Relaxed structures from a DFT study of SiMe3Cl adsorbed on hydroxylated β-Ga2O3(010), with 5.8 terminal OH and 5.8 bridging OH per nm²

They can include metastable forms and reference structures, such as a clean host or a free molecule. Learned potentials proposed many of the starting structures, and made any amorphous part.

A slab (C3ClGa48H41O88Si), relaxed in r2SCAN+rVV10 with the first 64 atoms held:
182
Lattice="11.595 0 0 -2.9132 11.8541 0 0 0 33" pbc="T T F"
H 0.086 2.013 5
H 5.877 2.017 5.003
H 3.481 5.823 5.08
H 9.279 5.826 5.08
H 0.776 6.104 5.14
H 6.575 6.106 5.142
H 3.143 9.469 5.338
H 8.938 9.467 5.337
O 2.661 6.245 5.365
O 8.458 6.245 5.366
O -0.102 5.953 5.536
O 5.697 5.956 5.538
O 2.764 10.25 5.752
O 8.56 10.249 5.751
O -0.211 1.915 5.909
O 5.583 1.913 5.912
H -0.789 7.461 6.334
H 5.008 7.463 6.335
H 4.661 0.448 6.402
H 10.461 0.448 6.402
H -1.98 11.414 6.382
H 3.818 11.414 6.382
H 4.384 3.201 6.571
H 10.173 3.206 6.567
Ga 0.117 4.928 7.009
Ga 5.914 4.929 7.009
Ga 2.827 6.977 6.999
Ga 8.624 6.977 7
O 1.466 0.061 7.066
O 7.263 0.061 7.067
O -1.32 7.886 7.054
O 4.476 7.888 7.054
O 1.3 11.826 7.138
O 7.098 11.827 7.137
O 1.547 3.789 7.156
O 7.344 3.789 7.156
O 4.306 3.982 7.152
O 10.102 3.982 7.155
O 1.374 8.075 7.207
O 7.172 8.075 7.207
Ga 1.709 9.922 7.244
Ga 7.506 9.922 7.244
Ga 1.116 1.959 7.26
Ga 6.912 1.959 7.261
Ga 2.921 4.041 8.534
Ga 8.717 4.042 8.535
Ga 4.236 1.048 8.644
Ga 10.034 1.049 8.644
O 2.686 2.036 8.598
O 8.483 2.036 8.598
O 0.06 5.902 8.586
O 5.857 5.903 8.587
O 2.857 5.961 8.554
O 8.654 5.961 8.554
Ga -0.029 7.827 8.558
Ga 5.768 7.827 8.558
O 0.17 9.835 8.603
O 5.967 9.835 8.604
Ga -1.381 10.825 8.586
Ga 4.416 10.825 8.587
O 2.834 9.941 8.747
O 8.632 9.941 8.747
O 0.025 1.931 8.768
O 5.823 1.93 8.769
O 9.948 3.98 10.047
O -1.292 7.878 10.041
O 4.504 7.881 10.039
O 1.542 3.848 10.135
O 7.338 3.848 10.133
O 4.149 3.979 10.05
Ga -0.034 4.839 10.071
Ga 5.761 4.838 10.069
Ga 2.898 7.001 10.073
Ga 8.694 7.003 10.072
O 1.33 8.012 10.14
O 7.128 8.015 10.138
O 4.275 0.047 10.188
O 10.074 0.05 10.188
Ga 1.33 1.87 10.22
Ga 7.127 1.868 10.22
Ga 1.55 9.991 10.213
Ga 7.347 9.994 10.213
O -1.401 11.814 10.157
O 4.395 11.813 10.158
Ga 2.984 4.043 11.569
Ga 8.78 4.043 11.558
O 0.048 5.898 11.576
O 5.845 5.904 11.569
O 2.814 5.961 11.593
O 8.61 5.961 11.59
Ga -0.125 7.815 11.565
Ga 5.671 7.821 11.562
O 0.092 9.795 11.649
O 5.89 9.802 11.646
Ga 4.353 1.062 11.733
Ga 10.151 1.069 11.731
O 0.174 1.925 11.744
O 5.967 1.923 11.742
O 2.777 2.059 11.658
O 8.572 2.061 11.657
O 2.708 9.934 11.746
O 8.507 9.941 11.746
Ga -1.475 10.812 11.712
Ga 4.319 10.81 11.712
O 4.281 4.014 13.012
O 10.08 4.008 13.001
O -1.413 7.845 13.022
O 4.386 7.849 13.018
Ga 0.078 4.883 13.095
Ga 5.869 4.894 13.089
Ga 2.805 6.955 13.138
Ga 8.596 6.962 13.132
O 4.267 0.023 13.249
O 1.637 3.911 13.178
O 7.426 3.91 13.171
O 1.246 7.938 13.169
O 7.045 7.951 13.158
Ga 1.446 9.952 13.233
Ga 7.244 9.965 13.23
O 10.066 0.037 13.251
Ga 1.418 1.895 13.257
Ga 7.201 1.892 13.258
O -1.433 11.826 13.263
O 4.358 11.824 13.262
Ga 3.203 3.994 14.543
Ga 8.983 3.991 14.506
Ga -0.296 7.845 14.528
Ga 5.512 7.854 14.522
O 0.029 1.968 14.642
O 5.822 1.96 14.647
O 2.794 2.156 14.624
O 8.572 2.156 14.627
O 0.1 5.941 14.621
O 5.911 5.959 14.607
O 0.042 9.692 14.586
O 5.844 9.702 14.58
O 2.866 5.896 14.681
O 8.65 5.896 14.668
O 2.742 9.883 14.744
O 8.539 9.894 14.744
Ga 4.216 1.015 14.816
Ga 10.011 1.032 14.815
Ga -1.402 10.801 14.808
Ga 4.393 10.8 14.807
H 0.005 2.737 15.239
H 5.727 2.761 15.201
H -0.355 5.456 15.348
H 5.464 5.465 15.336
H 3.403 6.399 15.358
H 9.182 6.383 15.356
H 2.208 10.304 15.461
H 8.006 10.313 15.462
O 4.582 4.044 15.845
O 10.273 4.058 15.869
O -1.326 7.528 16.045
O 4.468 7.547 16.027
O 10.226 0.011 16.288
O 1.524 11.839 16.284
H -1.726 8.318 16.421
H 4.044 8.339 16.371
O -1.232 11.526 16.445
O 4.549 11.519 16.448
H 0.879 0.133 16.719
H 6.641 0.091 16.722
H 4.251 3.953 16.744
H 0.644 11.688 16.676
H 6.434 11.702 16.675
H 10 3.85 16.765
H 1.379 7.056 16.941
Cl 1.638 3.734 17.294
H 2.928 6.827 17.772
C 1.846 6.867 17.91
H -1.129 5.742 17.961
Si 1.194 5.299 18.644
H 1.612 7.711 18.565
C -0.649 5.349 18.859
H -1.058 4.366 19.102
H -0.897 6.022 19.686
H 3.145 4.759 20.065
C 2.067 4.834 20.217
H 1.711 3.874 20.597
H 1.888 5.589 20.987

A slab (C3ClGa48H41O88Si), relaxed in r2SCAN+rVV10 with the first 64 atoms held:
182
Lattice="11.595 0 0 -2.9132 11.8541 0 0 0 33" pbc="T T F"
H 0.086 2.013 5
H 5.877 2.017 5.003
H 3.481 5.823 5.08
H 9.279 5.826 5.08
H 0.776 6.104 5.14
H 6.575 6.106 5.142
H 3.143 9.469 5.338
H 8.938 9.467 5.337
O 2.661 6.245 5.365
O 8.458 6.245 5.366
O -0.102 5.953 5.536
O 5.697 5.956 5.538
O 2.764 10.25 5.752
O 8.56 10.249 5.751
O -0.211 1.915 5.909
O 5.583 1.913 5.912
H -0.789 7.461 6.334
H 5.008 7.463 6.335
H 4.661 0.448 6.402
H 10.461 0.448 6.402
H -1.98 11.414 6.382
H 3.818 11.414 6.382
H 4.384 3.201 6.571
H 10.173 3.206 6.567
Ga 0.117 4.928 7.009
Ga 5.914 4.929 7.009
Ga 2.827 6.977 6.999
Ga 8.624 6.977 7
O 1.466 0.061 7.066
O 7.263 0.061 7.067
O -1.32 7.886 7.054
O 4.476 7.888 7.054
O 1.3 11.826 7.138
O 7.098 11.827 7.137
O 1.547 3.789 7.156
O 7.344 3.789 7.156
O 4.306 3.982 7.152
O 10.102 3.982 7.155
O 1.374 8.075 7.207
O 7.172 8.075 7.207
Ga 1.709 9.922 7.244
Ga 7.506 9.922 7.244
Ga 1.116 1.959 7.26
Ga 6.912 1.959 7.261
Ga 2.921 4.041 8.534
Ga 8.717 4.042 8.535
Ga 4.236 1.048 8.644
Ga 10.034 1.049 8.644
O 2.686 2.036 8.598
O 8.483 2.036 8.598
O 0.06 5.902 8.586
O 5.857 5.903 8.587
O 2.857 5.961 8.554
O 8.654 5.961 8.554
Ga -0.029 7.827 8.558
Ga 5.768 7.827 8.558
O 0.17 9.835 8.603
O 5.967 9.835 8.604
Ga -1.381 10.825 8.586
Ga 4.416 10.825 8.587
O 2.834 9.941 8.747
O 8.632 9.941 8.747
O 0.025 1.931 8.768
O 5.823 1.93 8.769
O 4.15 3.977 10.046
O 9.948 3.979 10.047
O -1.293 7.879 10.04
O 4.504 7.882 10.039
O 1.541 3.846 10.133
O 7.339 3.847 10.133
Ga -0.035 4.838 10.068
Ga 5.762 4.837 10.068
Ga 2.898 7.003 10.072
Ga 8.694 7.002 10.073
O 1.33 8.014 10.14
O 7.128 8.016 10.139
O 4.275 0.048 10.188
O 10.074 0.049 10.189
Ga 1.329 1.868 10.22
Ga 7.128 1.867 10.221
Ga 1.55 9.992 10.214
Ga 7.348 9.994 10.213
O -1.401 11.813 10.158
O 4.396 11.813 10.158
Ga 2.985 4.042 11.56
Ga 8.781 4.041 11.561
O 0.05 5.901 11.569
O 5.846 5.905 11.565
O 2.815 5.959 11.59
O 8.612 5.959 11.592
Ga -0.127 7.818 11.565
Ga 5.671 7.821 11.564
O 0.09 9.799 11.65
O 5.888 9.803 11.649
Ga 4.354 1.062 11.734
Ga 10.151 1.065 11.734
O 0.173 1.922 11.744
O 5.971 1.92 11.744
O 2.777 2.058 11.66
O 8.574 2.06 11.659
O 2.706 9.941 11.749
O 8.505 9.943 11.748
Ga -1.477 10.814 11.715
Ga 4.318 10.814 11.716
O 4.297 4.007 12.993
O 10.089 4.007 13.001
O -1.414 7.843 13.021
O 4.381 7.847 13.016
Ga 0.084 4.886 13.084
Ga 5.882 4.898 13.085
Ga 2.8 6.954 13.135
Ga 8.594 6.96 13.135
O 1.642 3.909 13.17
O 7.434 3.911 13.17
O 1.245 7.941 13.166
O 7.041 7.948 13.157
Ga 1.443 9.957 13.236
Ga 7.238 9.959 13.232
O 4.261 0.03 13.254
O 10.062 0.034 13.256
Ga 1.415 1.898 13.257
Ga 7.203 1.895 13.263
O -1.437 11.828 13.267
O 4.36 11.827 13.267
Ga 3.23 3.994 14.516
Ga 9.001 3.995 14.511
Ga -0.296 7.844 14.53
Ga 5.495 7.849 14.528
O 0.021 1.974 14.639
O 2.785 2.167 14.64
O 8.579 2.166 14.633
O 0.104 5.942 14.61
O 5.909 5.959 14.605
O 0.039 9.69 14.584
O 5.837 9.694 14.587
O 5.82 1.964 14.65
O 2.864 5.886 14.675
O 8.653 5.891 14.673
O 2.736 9.894 14.748
O 8.534 9.886 14.74
Ga 4.213 1.021 14.822
Ga 10.007 1.028 14.821
Ga -1.408 10.794 14.808
Ga 4.39 10.799 14.813
H -0.017 2.737 15.241
H 5.729 2.761 15.212
H -0.36 5.459 15.335
H 5.456 5.454 15.326
H 3.406 6.401 15.351
H 9.184 6.396 15.356
H 2.202 10.316 15.464
H 8.003 10.301 15.461
O 4.574 4.043 15.835
O 10.304 4.05 15.886
O -1.348 7.515 16.028
O 4.425 7.514 16.011
O 10.237 0.008 16.293
O 1.51 11.835 16.282
H -1.739 8.3 16.424
H 4.019 8.29 16.408
O -1.252 11.514 16.447
O 4.567 11.535 16.443
H 0.839 0.081 16.729
H 6.668 0.119 16.728
H 0.634 11.682 16.68
H 6.446 11.701 16.685
H 4.314 4.051 16.767
H 9.966 4.061 16.784
H 1.649 5.675 16.833
H 1.707 2.515 16.986
H 0.152 2.538 17.826
H 0.185 5.872 17.793
C 1.267 5.721 17.855
C 1.234 2.615 17.967
H 1.697 6.605 18.331
H 1.552 1.754 18.561
Si 1.69 4.197 18.827
Cl 3.785 4.173 19.012
H -0.079 4.269 20.533
C 1.014 4.266 20.554
H 1.337 3.403 21.139
H 1.342 5.169 21.07

A slab (C3ClGa48H41O88Si), relaxed in r2SCAN+rVV10 with the first 64 atoms held:
182
Lattice="11.595 0 0 -2.9132 11.8541 0 0 0 33" pbc="T T F"
H 0.086 2.013 5
H 5.877 2.017 5.003
H 3.481 5.823 5.08
H 9.279 5.826 5.08
H 0.776 6.104 5.14
H 6.575 6.106 5.142
H 3.143 9.469 5.338
H 8.938 9.467 5.337
O 2.661 6.245 5.365
O 8.458 6.245 5.366
O -0.102 5.953 5.536
O 5.697 5.956 5.538
O 2.764 10.25 5.752
O 8.56 10.249 5.751
O -0.211 1.915 5.909
O 5.583 1.913 5.912
H -0.789 7.461 6.334
H 5.008 7.463 6.335
H 4.661 0.448 6.402
H 10.461 0.448 6.402
H -1.98 11.414 6.382
H 3.818 11.414 6.382
H 4.384 3.201 6.571
H 10.173 3.206 6.567
Ga 0.117 4.928 7.009
Ga 5.914 4.929 7.009
Ga 2.827 6.977 6.999
Ga 8.624 6.977 7
O 1.466 0.061 7.066
O 7.263 0.061 7.067
O -1.32 7.886 7.054
O 4.476 7.888 7.054
O 1.3 11.826 7.138
O 7.098 11.827 7.137
O 1.547 3.789 7.156
O 7.344 3.789 7.156
O 4.306 3.982 7.152
O 10.102 3.982 7.155
O 1.374 8.075 7.207
O 7.172 8.075 7.207
Ga 1.709 9.922 7.244
Ga 7.506 9.922 7.244
Ga 1.116 1.959 7.26
Ga 6.912 1.959 7.261
Ga 2.921 4.041 8.534
Ga 8.717 4.042 8.535
Ga 4.236 1.048 8.644
Ga 10.034 1.049 8.644
O 2.686 2.036 8.598
O 8.483 2.036 8.598
O 0.06 5.902 8.586
O 5.857 5.903 8.587
O 2.857 5.961 8.554
O 8.654 5.961 8.554
Ga -0.029 7.827 8.558
Ga 5.768 7.827 8.558
O 0.17 9.835 8.603
O 5.967 9.835 8.604
Ga -1.381 10.825 8.586
Ga 4.416 10.825 8.587
O 2.834 9.941 8.747
O 8.632 9.941 8.747
O 0.025 1.931 8.768
O 5.823 1.93 8.769
O 9.948 3.978 10.047
O -1.293 7.879 10.038
O 4.503 7.882 10.038
O 1.542 3.848 10.136
O 7.337 3.846 10.132
O 4.148 3.98 10.05
Ga -0.035 4.839 10.072
Ga 5.761 4.838 10.069
Ga 2.897 7.003 10.072
Ga 8.694 7.004 10.07
O 1.329 8.013 10.139
O 7.128 8.016 10.139
O 4.274 0.047 10.188
O 10.074 0.05 10.188
Ga 1.329 1.871 10.222
Ga 7.126 1.867 10.22
Ga 1.549 9.992 10.212
Ga 7.347 9.995 10.213
O -1.401 11.815 10.158
O 4.395 11.813 10.158
Ga 2.984 4.044 11.57
Ga 8.781 4.04 11.559
O 0.047 5.9 11.576
O 5.843 5.905 11.568
O 2.814 5.962 11.591
O 8.607 5.956 11.583
Ga -0.126 7.816 11.562
Ga 5.67 7.823 11.562
O 0.09 9.798 11.649
O 5.89 9.803 11.646
Ga 4.35 1.062 11.734
Ga 10.152 1.068 11.731
O 0.174 1.926 11.746
O 5.966 1.92 11.741
O 2.774 2.061 11.661
O 8.573 2.059 11.657
O 2.707 9.934 11.745
O 8.506 9.946 11.748
Ga -1.476 10.816 11.715
Ga 4.318 10.809 11.712
O 4.279 4.011 13.012
O 10.084 4.012 13.003
O -1.422 7.844 13.008
O 4.385 7.854 13.019
Ga 0.077 4.897 13.102
Ga 5.868 4.889 13.084
Ga 2.802 6.963 13.132
Ga 8.591 6.951 13.125
O 4.263 0.02 13.249
O 1.633 3.916 13.188
O 7.424 3.905 13.164
O 1.24 7.939 13.164
O 7.047 7.954 13.159
Ga 1.441 9.949 13.231
Ga 7.246 9.965 13.234
O 10.065 0.037 13.253
Ga 1.415 1.902 13.263
Ga 7.2 1.892 13.258
O -1.436 11.831 13.266
O 4.358 11.823 13.263
Ga 3.203 3.994 14.549
Ga 8.986 3.993 14.508
Ga -0.323 7.85 14.526
Ga 5.515 7.854 14.52
O 5.825 1.955 14.646
O 2.796 2.157 14.627
O 8.574 2.16 14.63
O 0.098 5.962 14.631
O 5.909 5.96 14.597
O 0.035 9.688 14.588
O 5.843 9.701 14.582
O 0.029 1.97 14.654
O 2.881 5.901 14.674
O 8.635 5.883 14.658
O 2.739 9.877 14.74
Ga 4.218 1.013 14.815
Ga 10.009 1.033 14.815
O 8.536 9.908 14.761
Ga -1.4 10.81 14.813
Ga 4.389 10.795 14.805
H -0.028 2.757 15.227
H 5.72 2.766 15.186
H 5.475 5.46 15.33
H 3.43 6.398 15.343
H 9.167 6.399 15.339
H -0.351 5.463 15.356
H 2.206 10.295 15.46
H 8 10.352 15.465
O 4.609 4.041 15.83
O 10.293 4.061 15.863
O 4.486 7.54 16.038
O -1.455 7.554 15.983
H -1.959 8.336 16.233
O 10.219 0 16.282
O 1.528 11.838 16.284
H 4.105 8.334 16.425
O -1.219 11.546 16.444
O 4.543 11.503 16.452
H 6.636 0.081 16.724
H 0.898 0.164 16.717
H 4.298 3.917 16.731
H 1.906 7.306 16.67
H 0.649 11.689 16.677
H 6.425 11.691 16.667
H 10.024 3.918 16.773
Cl 1.675 3.99 17.234
H 0.325 7.167 17.457
C 1.403 7.184 17.631
H 4.381 5.971 17.982
H 1.631 8.063 18.243
Si 1.988 5.658 18.502
C 3.806 5.698 18.87
H 4.162 4.74 19.257
H 4.007 6.458 19.631
H -0.087 5.215 19.765
C 0.972 5.297 20.015
H 1.284 4.367 20.493
H 1.082 6.106 20.742

A slab (C3ClGa48H41O88Si), relaxed in r2SCAN+rVV10 with the first 64 atoms held:
182
Lattice="11.595 0 0 -2.9132 11.8541 0 0 0 33" pbc="T T F"
H 0.086 2.013 5
H 5.877 2.017 5.003
H 3.481 5.823 5.08
H 9.279 5.826 5.08
H 0.776 6.104 5.14
H 6.575 6.106 5.142
H 3.143 9.469 5.338
H 8.938 9.467 5.337
O 2.661 6.245 5.365
O 8.458 6.245 5.366
O -0.102 5.953 5.536
O 5.697 5.956 5.538
O 2.764 10.25 5.752
O 8.56 10.249 5.751
O -0.211 1.915 5.909
O 5.583 1.913 5.912
H -0.789 7.461 6.334
H 5.008 7.463 6.335
H 4.661 0.448 6.402
H 10.461 0.448 6.402
H -1.98 11.414 6.382
H 3.818 11.414 6.382
H 4.384 3.201 6.571
H 10.173 3.206 6.567
Ga 0.117 4.928 7.009
Ga 5.914 4.929 7.009
Ga 2.827 6.977 6.999
Ga 8.624 6.977 7
O 1.466 0.061 7.066
O 7.263 0.061 7.067
O -1.32 7.886 7.054
O 4.476 7.888 7.054
O 1.3 11.826 7.138
O 7.098 11.827 7.137
O 1.547 3.789 7.156
O 7.344 3.789 7.156
O 4.306 3.982 7.152
O 10.102 3.982 7.155
O 1.374 8.075 7.207
O 7.172 8.075 7.207
Ga 1.709 9.922 7.244
Ga 7.506 9.922 7.244
Ga 1.116 1.959 7.26
Ga 6.912 1.959 7.261
Ga 2.921 4.041 8.534
Ga 8.717 4.042 8.535
Ga 4.236 1.048 8.644
Ga 10.034 1.049 8.644
O 2.686 2.036 8.598
O 8.483 2.036 8.598
O 0.06 5.902 8.586
O 5.857 5.903 8.587
O 2.857 5.961 8.554
O 8.654 5.961 8.554
Ga -0.029 7.827 8.558
Ga 5.768 7.827 8.558
O 0.17 9.835 8.603
O 5.967 9.835 8.604
Ga -1.381 10.825 8.586
Ga 4.416 10.825 8.587
O 2.834 9.941 8.747
O 8.632 9.941 8.747
O 0.025 1.931 8.768
O 5.823 1.93 8.769
O -1.287 7.879 10.042
O 4.504 7.879 10.041
O 7.342 3.85 10.133
O 1.539 3.852 10.132
O 4.149 3.978 10.05
O 9.941 3.985 10.068
Ga -0.042 4.843 10.077
Ga 5.767 4.832 10.064
Ga 2.9 7 10.075
Ga 8.699 7.002 10.07
O 1.331 8.01 10.142
O 7.128 8.009 10.132
O 4.273 0.049 10.189
O 10.077 0.046 10.185
Ga 1.325 1.873 10.22
Ga 7.131 1.877 10.216
Ga 1.549 9.991 10.212
Ga 7.347 9.989 10.209
O -1.4 11.818 10.156
O 4.394 11.817 10.153
O 8.575 2.057 11.643
Ga 2.973 4.047 11.553
Ga 8.787 4.051 11.609
O 0.037 5.892 11.589
O 5.83 5.89 11.569
O 2.807 5.958 11.598
O 8.607 5.972 11.591
Ga -0.118 7.814 11.568
Ga 5.682 7.808 11.559
O 0.1 9.804 11.649
O 5.892 9.791 11.634
Ga 4.351 1.071 11.727
Ga 10.151 1.065 11.726
O 0.165 1.939 11.742
O 5.965 1.934 11.739
O 2.771 2.07 11.662
O 2.71 9.935 11.742
O 8.518 9.929 11.732
Ga -1.473 10.81 11.708
Ga 4.325 10.799 11.696
O 4.265 4.018 13.029
O 4.394 7.82 13.02
O -1.395 7.865 13.022
O 10.012 4.038 13.097
Ga 0.014 4.886 13.12
Ga 5.874 4.861 13.078
Ga 2.799 6.954 13.145
Ga 8.614 6.98 13.123
O 7.052 7.964 13.145
O 10.091 0.016 13.233
Ga 7.239 1.88 13.222
O 1.601 3.92 13.187
O 7.426 3.904 13.163
O 1.257 7.949 13.168
Ga 1.451 9.968 13.227
Ga 7.255 9.956 13.219
O 4.372 11.811 13.238
O 4.281 0.049 13.256
Ga 1.399 1.894 13.259
O -1.426 11.83 13.257
Ga 3.126 4.011 14.487
Ga -0.284 7.859 14.538
Ga 5.512 7.867 14.515
O 5.85 2.013 14.628
O 8.605 2.102 14.57
O 2.808 2.174 14.614
O 5.875 5.94 14.593
O 0.125 5.966 14.628
O 0.061 9.71 14.588
O 5.849 9.708 14.574
O 0.042 1.961 14.659
Ga 8.875 3.989 14.682
O 2.894 5.893 14.7
O 8.635 5.968 14.681
O 2.753 9.89 14.733
O 8.553 9.887 14.733
Ga 10.035 1.006 14.801
Ga 4.252 1.056 14.813
Ga -1.396 10.803 14.803
Ga 4.402 10.813 14.796
H -0.105 2.783 15.179
H 6.598 5.691 15.199
H -0.36 5.474 15.338
H 6.296 2.301 15.445
H 3.471 6.389 15.36
H 9.167 6.467 15.368
H 8.014 10.302 15.45
H 2.217 10.286 15.456
O 10.391 4.041 15.837
O 4.473 7.54 16.016
O -1.322 7.552 16.043
O 4.139 3.981 16.222
H 5.095 4.211 16.183
O 4.441 0.041 16.297
O 7.339 11.824 16.269
H 4.07 8.327 16.394
O -1.243 11.56 16.43
O 4.538 11.555 16.428
H -1.691 8.338 16.454
Cl 7.261 4.029 16.572
H 0.819 0.055 16.725
H 0.641 11.723 16.663
H 6.471 11.685 16.685
H 6.597 0.004 16.76
H 10.133 4.004 16.763
H 1.218 4.083 16.875
H 1.695 2.377 17.01
C 1.743 3.352 17.5
Si 3.494 3.87 17.817
H 2.979 6.272 18.059
H 4.499 1.651 18.195
H 1.189 3.292 18.44
C 3.61 5.552 18.583
H 4.634 5.93 18.553
C 4.494 2.607 18.726
H 5.529 2.936 18.844
H 3.292 5.516 19.628
H 4.078 2.441 19.723
